Relaxed structures from a DFT study of interstitial O in amorphous In-Zn oxide (In:Zn = 2:1)

They can include metastable forms and reference structures, such as a clean host or a free molecule. Learned potentials proposed many of the starting structures, and made any amorphous part.

A periodic cell (In48O97Zn24), relaxed in r2SCAN:
169
Lattice="13.0018 0 0 0 13.0018 0 0 0 13.0018" pbc="T T T"
O 3.882 4.013 0.121
O 6.745 5.265 0.06
O 4.381 11.331 0.054
O 6.793 12.948 0.06
In 8.784 4.786 0.255
O 4.584 7.442 0.319
Zn 2.63 2.682 0.694
Zn 12.588 3.878 0.716
O 7.71 2.915 0.945
O 2.178 6.203 1.025
In 5.644 3.427 1.152
Zn 5.969 6.478 1.324
Zn 0.27 6.682 1.266
O 9.736 12.161 1.319
O 4.325 1.65 1.367
In 2.878 8.242 1.455
O 11.014 3.096 1.628
Zn 10.017 10.267 1.745
O 12.079 10.558 1.723
O 0.056 0.733 1.807
In 10.795 1.062 1.799
In 7.729 12.475 1.908
O 4.686 9.521 1.987
Zn 4.522 11.43 2.129
O 12.859 5.112 2.203
O 9.336 5.166 2.225
O 4.934 5.056 2.482
O 0.927 8.112 2.532
O 6.997 7.485 2.568
O 2.934 12.312 2.64
O 2.218 3.067 2.661
In 2.822 5.161 2.708
O 10.269 8.599 2.701
O 8.767 1.153 2.762
Zn 12.654 12.169 2.928
In 8.409 3.262 3.011
O 5.966 12.404 3.049
Zn 0.535 2.002 3.233
O 3.495 7.296 3.232
In 12.238 9.107 3.235
In 3.311 1.295 3.263
O 6.346 2.977 3.272
In 11.181 4.527 3.268
In 8.91 6.976 3.415
In 5.343 8.269 3.611
O 8.49 11.213 3.618
O 11.322 0.429 3.827
Zn 6.065 1.3 4.102
O 0.331 10.821 4.088
O 12.646 3.256 4.447
In 5.89 4.79 4.36
O 7.904 5.069 4.411
In 9.359 12.944 4.445
O 1.529 0.751 4.476
O 9.89 3.214 4.502
In 1.874 7.872 4.504
In 2.321 11.632 4.507
O 2.971 9.666 4.605
O 10.562 6.016 4.683
O 2.269 5.593 4.756
O 4.386 1.579 4.975
In 6.489 11.477 4.983
O 8.679 8.22 5.081
O 12.808 8.315 5.126
O 5.529 6.792 5.183
Zn 9.259 10.006 5.223
O 7.346 0.503 5.251
O 5.869 9.439 5.293
In 11.315 2.221 5.748
In 0.818 4.455 5.665
O 4.419 11.81 5.696
O 10.928 10.883 5.904
In 9.24 4.702 6.005
Zn 11.415 7.159 5.983
In 12.941 10.293 6.124
O 5.089 4.31 6.22
O 9.85 0.848 6.258
In 3.862 6.024 6.317
O 8.037 11.087 6.325
In 7.108 7.88 6.353
In 4.037 9.775 6.41
O 2.779 7.85 6.511
O 1.487 11.69 6.519
Zn 4.422 0.555 6.618
In 1.374 0.797 6.581
O 1.633 2.9 6.646
O 12.992 5.986 6.79
O 10.966 3.913 7.015
In 7.914 1.056 7.194
O 7.98 6.043 7.165
O 12.361 0.961 7.257
O 8.082 3.183 7.431
In 10.852 12.349 7.395
O 10.636 7.547 7.672
O 0.282 9.199 7.837
O 5.961 0.515 7.896
In 6.433 4.593 7.856
In 1.213 7.351 7.883
O 5.444 7.853 7.879
O 2.967 1.016 8.02
O 2.569 5.41 7.993
O 5.099 6.458 8.156
O 7.923 8.832 8.174
Zn 8.135 10.811 8.2
O 4.607 10.319 8.325
In 2.707 3.278 8.368
O 9.005 12.584 8.393
In 12.019 5.058 8.464
O 4.866 3.48 8.892
In 8.91 6.974 8.922
O 11.504 11.114 8.946
In 11.589 8.852 9.042
Zn 5.433 11.918 9.006
Zn 12.49 1.889 9.067
O 0.371 3.619 9.212
In 9.016 3.57 9.517
O 2.442 8.052 9.527
In 5.751 1.77 9.625
O 10.259 5.302 9.582
O 12.76 6.801 9.621
In 6.276 8.976 9.574
O 10.664 2.105 9.749
O 7.488 5.002 9.651
In 3.537 6.276 9.666
Zn 3.324 9.789 9.701
O 6.976 11.002 9.844
Zn 9.473 0.586 9.916
O 7.798 1.81 9.925
In 2.602 0.583 10.117
In 0.181 11.431 10.088
O 0.453 0.563 10.195
O 2.296 11.335 10.246
O 4.686 0.112 10.418
O 2.719 2.756 10.425
O 10.178 8.062 10.371
O 7.45 7.604 10.682
O 12.881 9.419 10.733
O 4.71 9.131 10.921
O 4.787 5.517 11.03
Zn 1.018 3.99 11.081
Zn 4.312 3.614 11.217
O 2.035 5.768 11.182
Zn 6.67 5.871 11.19
In 1.094 7.682 11.174
In 11.195 6.303 11.322
O 8.9 12.873 11.556
Zn 11.03 2.701 11.667
O 9.187 3.371 11.748
Zn 7.461 11.553 11.664
O 5.703 2.259 11.817
O 12.043 4.418 11.865
In 8.9 8.526 12.008
In 7.816 1.734 12.169
O 2.541 0.361 12.336
O 0.248 11.633 12.298
In 2.39 11.191 12.407
Zn 10.375 12.079 12.479
O 11.278 0.944 12.594
Zn 3.52 5.876 12.613
O 9.562 6.608 12.608
O 10.316 10.059 12.619
In 4.739 0.432 12.65
In 0.393 0.742 12.664
O 12.539 7.477 12.667
O 7.403 9.882 12.712
O 0.943 2.797 12.782
O 1.861 9.188 12.825
In 12.419 9.676 12.833
In 5.386 9.362 12.88

A periodic cell (In48O97Zn24), relaxed in HSE06:
169
Lattice="13.0018 0 0 0 13.0018 0 0 0 13.0018" pbc="T T T"
O 6.749 5.285 0.043
O 3.896 4.011 0.134
O 4.364 11.334 0.06
O 6.782 12.95 0.067
In 8.764 4.806 0.252
O 4.584 7.452 0.316
Zn 2.616 2.709 0.718
Zn 12.574 3.874 0.722
O 7.672 2.927 0.941
O 2.198 6.193 1.058
In 5.629 3.419 1.185
Zn 5.971 6.479 1.316
Zn 0.29 6.686 1.27
O 9.717 12.14 1.322
O 4.314 1.648 1.378
In 2.889 8.236 1.457
O 11.033 3.072 1.67
Zn 10.035 10.242 1.72
O 12.092 10.518 1.696
O 0.078 0.727 1.803
In 10.802 1.048 1.784
In 7.728 12.488 1.909
O 4.69 9.518 1.987
Zn 4.512 11.43 2.142
O 12.817 5.127 2.195
O 9.329 5.151 2.219
O 4.94 5.054 2.501
O 0.95 8.113 2.539
O 7.006 7.474 2.568
O 8.769 1.166 2.733
O 2.214 3.078 2.682
In 2.844 5.166 2.731
O 10.286 8.598 2.723
O 2.941 12.32 2.686
Zn 12.639 12.137 2.885
In 8.42 3.265 2.998
O 5.976 12.402 3.042
O 3.509 7.321 3.246
In 12.257 9.093 3.225
In 3.293 1.302 3.276
Zn 0.508 1.988 3.264
O 6.371 2.997 3.288
In 11.175 4.522 3.278
In 8.915 6.978 3.423
In 5.369 8.264 3.602
O 8.476 11.243 3.634
O 11.306 0.372 3.759
Zn 6.066 1.308 4.098
O 0.313 10.811 4.081
In 5.914 4.806 4.366
O 7.914 5.094 4.41
In 9.362 12.971 4.417
O 1.53 0.768 4.501
O 9.879 3.225 4.513
O 12.633 3.26 4.495
In 1.891 7.88 4.51
In 2.283 11.645 4.522
O 10.557 6.013 4.682
O 2.924 9.692 4.658
O 2.284 5.59 4.758
O 4.388 1.58 4.963
In 6.497 11.487 4.972
O 8.659 8.228 5.075
O 12.826 8.305 5.112
O 7.359 0.514 5.238
O 5.54 6.8 5.185
Zn 9.242 10.022 5.224
O 5.865 9.442 5.272
In 0.852 4.449 5.672
O 4.439 11.813 5.696
In 11.283 2.285 5.817
O 10.932 10.867 5.933
In 9.223 4.726 6.003
Zn 11.445 7.142 5.98
In 12.934 10.277 6.114
O 9.868 0.843 6.228
O 5.112 4.334 6.215
In 3.883 6.032 6.322
O 8.013 11.093 6.326
In 7.11 7.877 6.354
In 4.059 9.793 6.393
O 2.791 7.831 6.509
O 1.43 11.714 6.507
Zn 4.432 0.556 6.612
In 1.35 0.809 6.596
O 1.631 2.903 6.675
O 0.01 5.962 6.801
O 10.917 3.958 7.045
In 7.923 1.053 7.168
O 7.982 6.044 7.183
O 12.344 0.991 7.265
O 8.076 3.165 7.438
In 10.867 12.354 7.382
O 10.66 7.542 7.674
O 0.283 9.168 7.809
O 5.981 0.51 7.894
In 6.436 4.578 7.86
In 1.226 7.341 7.872
O 5.483 7.816 7.901
O 2.957 1.003 8.011
O 2.594 5.39 7.991
O 5.097 6.463 8.163
O 7.929 8.835 8.162
Zn 8.135 10.826 8.194
O 4.599 10.306 8.307
In 2.753 3.262 8.356
O 9.028 12.607 8.372
In 12.004 5.078 8.478
O 4.88 3.437 8.865
In 8.935 6.999 8.904
O 11.541 11.117 8.923
In 11.613 8.85 9.036
Zn 5.425 11.907 9
Zn 12.479 1.897 9.092
O 0.325 3.638 9.23
In 9.01 3.574 9.532
O 2.441 8.031 9.524
In 5.759 1.748 9.621
O 10.242 5.319 9.595
O 12.763 6.804 9.623
In 6.296 8.972 9.572
O 7.46 4.95 9.652
In 3.523 6.258 9.663
Zn 3.331 9.772 9.689
O 10.644 2.115 9.763
O 6.978 10.999 9.829
Zn 9.439 0.598 9.918
O 7.787 1.823 9.958
In 2.602 0.585 10.114
In 0.19 11.44 10.088
O 0.464 0.558 10.188
O 2.295 11.325 10.238
O 4.675 0.109 10.407
O 2.717 2.758 10.401
O 10.197 8.073 10.363
O 7.477 7.587 10.639
O 12.896 9.424 10.723
O 4.737 9.149 10.911
O 4.771 5.502 11.015
Zn 1.003 3.997 11.077
Zn 4.307 3.599 11.228
O 2.034 5.781 11.195
Zn 6.658 5.867 11.164
In 1.092 7.682 11.166
In 11.192 6.308 11.328
O 8.886 12.883 11.565
Zn 11.011 2.704 11.677
Zn 7.454 11.551 11.662
O 5.679 2.231 11.805
O 9.172 3.374 11.775
O 12.025 4.428 11.881
In 8.9 8.517 11.981
In 7.788 1.745 12.176
O 2.54 0.347 12.322
O 0.257 11.629 12.289
In 2.39 11.18 12.383
Zn 10.352 12.08 12.484
O 11.292 0.938 12.605
Zn 3.522 5.872 12.617
O 9.563 6.617 12.602
O 10.312 10.047 12.606
In 4.727 0.431 12.655
In 0.404 0.736 12.676
O 12.551 7.484 12.659
O 7.387 9.85 12.668
O 0.938 2.792 12.78
O 1.89 9.181 12.82
In 12.413 9.673 12.803
In 5.37 9.372 12.876

A periodic cell (In48O97Zn24, charge -1, net moment 1 μB), relaxed in r2SCAN:
169
Lattice="13.0018 0 0 0 13.0018 0 0 0 13.0018" pbc="T T T"
O 4.455 11.306 0.03
O 3.933 4.017 0.095
O 6.802 5.231 0.12
O 6.818 12.974 0.071
In 8.851 4.768 0.272
O 4.649 7.424 0.328
Zn 12.531 3.855 0.628
Zn 2.644 2.748 0.699
O 7.744 2.904 0.951
O 2.234 6.223 1.05
In 5.675 3.435 1.167
Zn 0.347 6.75 1.29
O 9.742 12.136 1.304
O 4.349 1.673 1.362
Zn 6.017 6.455 1.366
In 2.957 8.262 1.43
O 10.956 3.082 1.578
Zn 10.033 10.227 1.644
O 12.074 10.591 1.683
O 0.059 0.748 1.793
In 10.768 1.06 1.772
In 7.738 12.383 1.897
O 12.615 5.192 1.963
O 4.745 9.505 1.962
Zn 4.539 11.401 2.106
O 9.339 5.168 2.242
O 0.958 8.296 2.408
O 5.004 5.062 2.507
O 7.058 7.524 2.549
O 2.226 3.084 2.641
O 10.282 8.596 2.644
O 2.999 12.373 2.628
O 8.732 1.123 2.755
In 2.886 5.213 2.789
Zn 12.597 12.182 2.872
In 8.396 3.257 3.02
O 5.995 12.359 3.068
Zn 0.555 2.013 3.207
In 12.232 9.148 3.204
In 3.364 1.361 3.271
O 6.33 2.924 3.287
In 11.207 4.514 3.269
O 3.527 7.333 3.274
In 8.939 6.967 3.405
In 5.393 8.258 3.596
O 8.498 11.236 3.712
O 11.319 0.45 3.797
O 1.219 5.92 4.01
Zn 6.111 1.214 4.075
O 0.278 10.887 4.08
O 12.694 3.269 4.429
O 7.864 4.98 4.403
In 1.841 7.931 4.438
In 2.252 11.701 4.435
In 9.374 0.001 4.454
O 1.576 0.808 4.487
O 9.919 3.175 4.484
In 5.822 4.69 4.45
O 2.903 9.747 4.552
O 10.553 5.992 4.689
O 4.453 1.614 4.989
O 3.112 4.977 4.978
O 8.713 8.234 5.049
In 6.54 11.44 5.024
O 12.779 8.39 5.098
O 5.656 6.805 5.196
Zn 9.312 10.012 5.234
O 7.37 0.468 5.316
O 5.827 9.417 5.314
In 1.071 4.488 5.519
O 4.477 11.842 5.715
In 11.388 2.25 5.757
Zn 11.513 7.103 5.94
O 10.931 10.938 5.908
In 9.23 4.643 5.979
In 12.939 10.328 6.123
O 9.872 0.898 6.282
In 7.152 7.872 6.311
In 3.965 9.867 6.335
O 5.265 4.393 6.428
O 2.806 7.881 6.446
O 7.996 10.886 6.416
In 4.093 6.182 6.509
O 1.527 11.709 6.496
Zn 4.479 0.582 6.623
In 1.419 0.829 6.597
O 1.568 2.934 6.724
O 0.103 5.946 6.766
O 10.964 3.905 7.019
O 8.055 6.036 7.109
In 7.931 1.117 7.237
O 12.393 0.946 7.258
In 10.835 12.373 7.417
O 8.097 3.239 7.526
O 10.684 7.649 7.583
O 0.319 9.205 7.812
O 5.997 0.451 7.926
In 1.26 7.348 7.85
O 3.028 1.061 8.014
In 6.478 4.782 8.056
O 2.714 5.479 8.055
O 7.733 8.635 8.227
O 5.309 6.9 8.309
O 4.667 10.14 8.282
Zn 8.026 10.768 8.276
In 2.761 3.345 8.375
In 12.129 5.002 8.411
O 8.966 12.563 8.391
In 9.054 6.927 8.777
O 11.521 11.126 8.939
O 4.956 3.51 9.007
In 11.629 8.857 9.04
Zn 5.437 11.815 9.031
Zn 12.53 1.89 9.059
O 0.442 3.603 9.228
In 9.065 3.609 9.528
O 10.366 5.291 9.512
O 2.427 8.065 9.49
In 6.098 8.752 9.534
In 5.771 1.722 9.627
O 12.754 6.811 9.603
Zn 3.263 9.803 9.633
O 10.69 2.088 9.721
O 7.67 5.276 9.735
In 3.704 6.406 9.678
Zn 9.47 0.595 9.896
O 7.824 1.854 9.927
O 6.938 10.854 9.899
In 2.634 0.614 10.11
In 0.191 11.453 10.09
O 0.481 0.575 10.197
O 2.309 11.37 10.168
O 10.073 8.076 10.293
O 4.709 0.056 10.403
O 2.766 2.765 10.421
O 12.903 9.427 10.704
O 4.582 9.148 10.919
Zn 1.082 4.005 11.083
O 4.871 5.538 11.053
Zn 4.382 3.639 11.187
O 2.11 5.783 11.156
In 1.123 7.661 11.15
O 7.078 7.899 11.234
Zn 6.726 5.982 11.319
In 11.218 6.302 11.287
O 8.903 12.866 11.531
Zn 11.059 2.658 11.633
O 9.221 3.368 11.737
Zn 7.454 11.551 11.675
O 5.725 2.226 11.8
O 12.056 4.391 11.775
In 8.907 8.576 12.033
In 7.83 1.734 12.178
O 2.586 0.338 12.311
In 2.493 11.152 12.327
O 0.336 11.619 12.286
Zn 10.384 12.069 12.45
O 9.562 6.599 12.534
O 11.311 0.905 12.568
Zn 3.549 5.876 12.619
O 12.566 7.478 12.624
O 10.395 10.054 12.556
In 4.761 0.427 12.668
In 0.443 0.724 12.669
O 0.958 2.792 12.768
O 1.899 9.175 12.768
In 5.558 9.266 12.791
In 12.515 9.67 12.828
O 7.519 10.05 12.946

A periodic cell (In48O97Zn24, charge -1, net moment 1 μB), relaxed in HSE06:
169
Lattice="13.0018 0 0 0 13.0018 0 0 0 13.0018" pbc="T T T"
O 4.395 11.322 0.043
O 3.947 4.004 0.105
O 6.819 5.285 0.085
O 6.797 12.933 0.068
In 8.833 4.779 0.26
O 4.64 7.45 0.337
Zn 2.629 2.769 0.721
Zn 12.527 3.865 0.651
O 7.686 2.912 0.946
O 2.25 6.206 1.092
In 5.652 3.434 1.204
Zn 6.021 6.472 1.349
Zn 0.355 6.741 1.303
O 9.707 12.143 1.306
O 4.348 1.662 1.383
In 2.936 8.245 1.46
O 10.982 3.068 1.632
Zn 10.031 10.235 1.66
O 12.077 10.553 1.656
O 0.083 0.746 1.79
In 10.781 1.056 1.767
In 7.729 12.485 1.918
O 12.605 5.199 1.987
O 4.715 9.531 1.983
Zn 4.518 11.432 2.148
O 9.329 5.152 2.234
O 0.973 8.274 2.441
O 4.998 5.075 2.516
O 7.055 7.516 2.565
O 8.751 1.169 2.748
O 2.222 3.087 2.661
O 10.296 8.6 2.658
O 2.97 12.373 2.678
In 2.888 5.216 2.828
Zn 12.597 12.152 2.831
In 8.416 3.284 3.02
O 5.987 12.396 3.064
Zn 0.527 2.005 3.243
In 12.246 9.133 3.195
In 3.33 1.357 3.284
O 6.364 2.978 3.313
In 11.211 4.518 3.286
O 3.541 7.359 3.298
In 8.958 6.974 3.395
In 5.407 8.271 3.593
O 11.301 0.385 3.73
O 8.486 11.269 3.669
Zn 6.095 1.274 4.102
O 1.271 5.923 4.087
O 0.266 10.869 4.068
In 9.379 0.006 4.433
In 5.867 4.756 4.435
O 7.893 5.055 4.419
O 1.564 0.819 4.516
O 9.91 3.213 4.511
O 12.678 3.27 4.487
In 1.852 7.937 4.473
In 2.206 11.707 4.469
O 2.862 9.767 4.624
O 10.564 6.003 4.69
O 4.426 1.605 4.982
O 3.096 4.981 5.012
O 8.727 8.245 5.028
In 6.534 11.476 4.998
O 12.775 8.382 5.089
O 5.654 6.829 5.204
Zn 9.288 10.04 5.216
O 7.382 0.506 5.279
O 5.854 9.439 5.28
In 1.053 4.492 5.572
O 4.497 11.836 5.734
In 11.347 2.317 5.83
O 10.941 10.916 5.926
In 9.235 4.702 5.995
Zn 11.507 7.117 5.973
In 12.932 10.304 6.117
O 9.898 0.881 6.246
In 7.192 7.821 6.278
In 4.016 9.856 6.328
O 5.29 4.416 6.389
O 8.029 11.027 6.354
In 4.12 6.186 6.54
O 2.828 7.861 6.459
O 1.446 11.743 6.495
Zn 4.467 0.58 6.629
In 1.389 0.851 6.614
O 1.584 2.946 6.757
O 0.105 5.944 6.809
O 10.922 3.955 7.068
In 7.95 1.078 7.2
O 8.059 6.035 7.185
O 12.375 0.994 7.273
In 10.87 12.376 7.396
O 8.113 3.176 7.499
O 10.668 7.582 7.644
O 0.329 9.155 7.779
O 6.014 0.454 7.914
In 1.298 7.326 7.869
O 3.005 1.038 8.013
In 6.5 4.673 8.013
O 2.748 5.479 8.086
O 7.758 8.718 8.089
Zn 8.054 10.785 8.209
O 5.302 6.924 8.308
O 4.659 10.136 8.279
In 2.781 3.345 8.385
O 9.017 12.578 8.373
In 12.074 5.066 8.452
In 8.969 6.977 8.907
O 11.584 11.119 8.895
O 4.936 3.45 8.965
In 11.669 8.83 9.02
Zn 5.443 11.818 9.006
Zn 12.531 1.912 9.087
O 0.383 3.647 9.244
In 6.157 8.753 9.443
In 9.082 3.566 9.521
O 2.438 8.068 9.515
In 5.785 1.702 9.62
O 10.311 5.314 9.571
O 12.783 6.812 9.626
O 10.681 2.079 9.747
O 7.59 5.019 9.722
In 3.731 6.435 9.691
Zn 3.32 9.786 9.686
O 6.953 10.858 9.832
Zn 9.448 0.584 9.91
O 7.818 1.827 9.956
In 2.638 0.611 10.11
In 0.214 11.451 10.079
O 0.498 0.565 10.189
O 2.324 11.346 10.206
O 10.205 8.088 10.329
O 4.701 0.053 10.391
O 2.748 2.763 10.411
O 7.487 7.622 10.648
O 12.927 9.437 10.704
O 4.704 9.054 10.891
Zn 1.064 4.033 11.081
O 4.857 5.524 11.056
Zn 4.37 3.624 11.186
O 2.118 5.809 11.184
Zn 6.732 5.905 11.236
In 1.136 7.676 11.165
In 11.234 6.311 11.309
O 8.879 12.851 11.543
Zn 7.455 11.51 11.636
Zn 11.043 2.673 11.652
O 5.702 2.196 11.785
O 9.207 3.344 11.776
O 12.044 4.406 11.804
In 8.913 8.521 11.956
In 7.8 1.734 12.177
O 2.573 0.341 12.313
O 0.3 11.629 12.281
In 2.425 11.177 12.359
Zn 10.359 12.077 12.467
O 11.312 0.91 12.586
Zn 3.55 5.868 12.636
O 9.584 6.603 12.56
O 12.586 7.5 12.637
O 10.335 10.05 12.568
In 4.746 0.434 12.667
In 0.435 0.739 12.673
O 7.414 9.851 12.707
O 0.951 2.796 12.77
O 1.956 9.176 12.777
In 5.397 9.357 12.845
In 12.444 9.67 12.784

A periodic cell (In48O97Zn24, charge -2), relaxed in r2SCAN:
169
Lattice="13.0018 0 0 0 13.0018 0 0 0 13.0018" pbc="T T T"
O 4.451 11.305 0.046
O 3.925 4.014 0.052
O 6.836 5.218 0.119
O 6.814 12.962 0.082
In 8.887 4.74 0.328
O 4.667 7.423 0.345
Zn 12.498 3.865 0.59
Zn 2.624 2.786 0.702
O 7.737 2.894 0.973
In 5.652 3.43 1.142
O 2.237 6.236 1.063
O 4.293 1.669 1.339
O 9.739 12.155 1.295
Zn 6.039 6.423 1.38
Zn 0.365 6.765 1.371
In 2.974 8.277 1.435
O 10.887 3.101 1.515
Zn 10.048 10.255 1.63
O 12.083 10.623 1.664
O 0.045 0.775 1.781
In 10.737 1.086 1.77
O 12.341 5.302 1.781
In 7.734 12.36 1.902
O 4.768 9.498 1.984
Zn 4.519 11.385 2.118
O 9.235 5.171 2.323
O 0.977 8.365 2.379
O 5.012 5.064 2.472
O 7.095 7.543 2.516
O 2.206 3.104 2.633
O 10.307 8.629 2.629
O 3.007 12.377 2.665
O 8.699 1.109 2.773
In 2.883 5.273 2.846
Zn 12.598 12.219 2.865
In 8.299 3.229 3.077
O 5.994 12.315 3.078
Zn 0.544 2.042 3.188
O 6.199 2.827 3.225
In 12.257 9.199 3.197
In 3.353 1.392 3.269
In 11.179 4.534 3.256
O 3.529 7.374 3.293
In 8.985 7.05 3.364
In 5.43 8.198 3.601
O 8.507 11.226 3.715
O 11.305 0.469 3.779
O 1.099 5.971 3.93
Zn 6.081 1.139 4.064
O 0.259 10.935 4.085
O 9.935 3.173 4.448
O 12.7 3.311 4.397
In 1.798 7.885 4.444
O 1.563 0.836 4.471
In 5.619 4.503 4.5
O 7.693 4.717 4.517
In 2.247 11.724 4.471
In 9.375 12.995 4.46
O 2.782 9.746 4.641
O 10.484 6.003 4.689
O 3.348 4.844 4.894
O 4.441 1.589 5.006
O 8.674 8.253 5.037
In 6.534 11.409 5.032
O 12.74 8.424 5.092
O 5.686 6.755 5.2
O 7.36 0.451 5.322
O 5.816 9.391 5.311
Zn 9.316 10.011 5.261
In 1.208 4.537 5.394
In 11.398 2.29 5.735
O 4.466 11.812 5.73
Zn 11.539 7.068 5.915
O 10.924 10.962 5.907
In 9.184 4.611 5.97
In 12.94 10.343 6.126
O 9.875 0.919 6.271
In 7.142 7.83 6.329
In 3.965 9.814 6.336
O 2.834 7.823 6.442
O 7.989 10.886 6.424
In 4.109 6.117 6.482
O 1.477 11.778 6.511
Zn 4.473 0.555 6.637
In 1.411 0.895 6.576
O 5.294 4.351 6.568
O 1.58 2.997 6.682
O 0.14 5.944 6.732
O 10.938 3.921 7.009
O 8.083 6.034 7.128
O 12.388 0.994 7.246
In 7.933 1.117 7.232
In 10.852 12.406 7.411
O 8.115 3.219 7.578
O 10.715 7.653 7.567
In 1.282 7.334 7.846
O 0.359 9.208 7.799
O 6.001 0.446 7.936
O 3.023 1.09 8.003
In 6.509 4.79 8.118
O 2.737 5.478 8.065
O 7.759 8.635 8.23
O 5.34 6.928 8.325
O 4.682 10.13 8.278
Zn 8.042 10.761 8.283
In 2.767 3.355 8.362
In 12.147 5.007 8.366
O 8.977 12.566 8.385
In 9.095 6.93 8.771
O 11.542 11.126 8.907
In 11.665 8.844 9.028
Zn 5.444 11.803 9.036
Zn 12.531 1.903 9.059
O 4.968 3.51 9.102
O 0.452 3.607 9.195
In 9.092 3.609 9.547
O 10.397 5.293 9.504
O 2.446 8.066 9.492
In 6.117 8.742 9.539
In 5.789 1.708 9.646
O 12.781 6.814 9.582
Zn 3.282 9.8 9.632
O 10.692 2.074 9.721
In 3.731 6.413 9.674
O 7.709 5.29 9.767
Zn 9.459 0.589 9.903
O 6.953 10.855 9.905
O 7.833 1.851 9.966
In 2.633 0.624 10.098
O 2.32 11.373 10.144
In 0.202 11.453 10.072
O 0.48 0.574 10.182
O 10.102 8.072 10.298
O 4.706 0.047 10.402
O 2.742 2.767 10.414
O 12.92 9.431 10.69
O 4.608 9.177 10.929
Zn 1.086 4.005 11.062
O 4.892 5.574 11.069
Zn 4.389 3.652 11.161
O 2.127 5.778 11.151
In 1.139 7.653 11.15
Zn 6.754 5.988 11.345
In 11.238 6.293 11.297
O 7.094 7.913 11.255
O 8.907 12.856 11.541
Zn 11.062 2.644 11.633
O 12.072 4.372 11.712
Zn 7.46 11.544 11.687
O 5.727 2.214 11.824
O 9.232 3.365 11.755
In 8.932 8.564 12.043
In 7.833 1.732 12.201
O 2.579 0.325 12.291
In 2.505 11.146 12.301
O 0.343 11.616 12.27
Zn 10.403 12.07 12.445
O 9.577 6.58 12.548
O 11.319 0.893 12.559
Zn 3.553 5.883 12.631
O 12.59 7.483 12.617
O 10.411 10.055 12.552
In 4.752 0.423 12.674
In 0.448 0.722 12.666
O 1.923 9.175 12.749
O 0.939 2.796 12.768
In 5.581 9.257 12.807
In 12.537 9.663 12.824
O 7.541 10.052 12.968
